Computed properties of Zr2Ag4Zn3 (Fmmm)

The starting structure is a guess, made by putting other elements into another crystal's structure, and relaxing or resizing it with learned potentials.

VASP relaxed the cell in r2SCAN, with PBE PAW potentials (Zn, Zr_sv, Ag), a 450 eV cutoff, Gaussian smearing of 0.1 eV. A copy was also relaxed with PBEsol (VASP) and the machine-learned potential SevenNet-l3i5.

Computing times, on virtual CPUs of a shared Intel Xeon server
Method | k-points | One run
r2SCAN (VASP) | 7×7×7 | 3.9 min on 12 CPUs
PBEsol (VASP) | 7×7×7 | 5.2 min on 1 CPU
TASK (VASP) | 7×7×7 | 4.9 min on 6 CPUs
HSE06 (VASP) | 6×6×6 | 63 min on 16 CPUs
SevenNet-l3i5 | n/a | under 1 s on 1 CPU
One run is the wall time to compute the 9-atom cell from scratch, at fixed geometry with those k-points, plus any analysis of its bands, orbitals and charges, which differs between methods. HSE06 (VASP) takes its exact exchange from every second k-point along each axis.

The density of states is a broadened average over interpolated bands, and can be 20% or more from the value at the Fermi level itself.

data_Zr2Ag4Zn3
_symmetry_space_group_name_H-M 'Fmmm'
_symmetry_Int_Tables_number 69
_cell_length_a 5.011
_cell_length_b 8.991
_cell_length_c 13.513
_cell_angle_alpha 90
_cell_angle_beta 90
_cell_angle_gamma 90
loop_
_atom_site_label
_atom_site_fract_x
_atom_site_fract_y
_atom_site_fract_z
Zn1 0 0 0
Zn2 0.25 0.25 0
Zr1 0 0 0.3775
Ag1 0 0.1573 0.1736

Property | Method and value
Formation energy (eV/atom) | r2SCAN gives −0.201, PBEsol gives −0.224, SevenNet-l3i5 gives −0.145
Volume per atom (Å³) | r2SCAN gives 16.91, PBEsol gives 16.47, SevenNet-l3i5 gives 17.66
Density of states at E_F (states/eV per atom) | r2SCAN gives 0.40, PBEsol gives 0.41
Highest phonon at Γ (cm⁻¹) | PBEsol gives 277, SevenNet-l3i5 gives 254

It has no band gap in r2SCAN.

At 0 K, PBEsol finds almost no stiffness against one strain.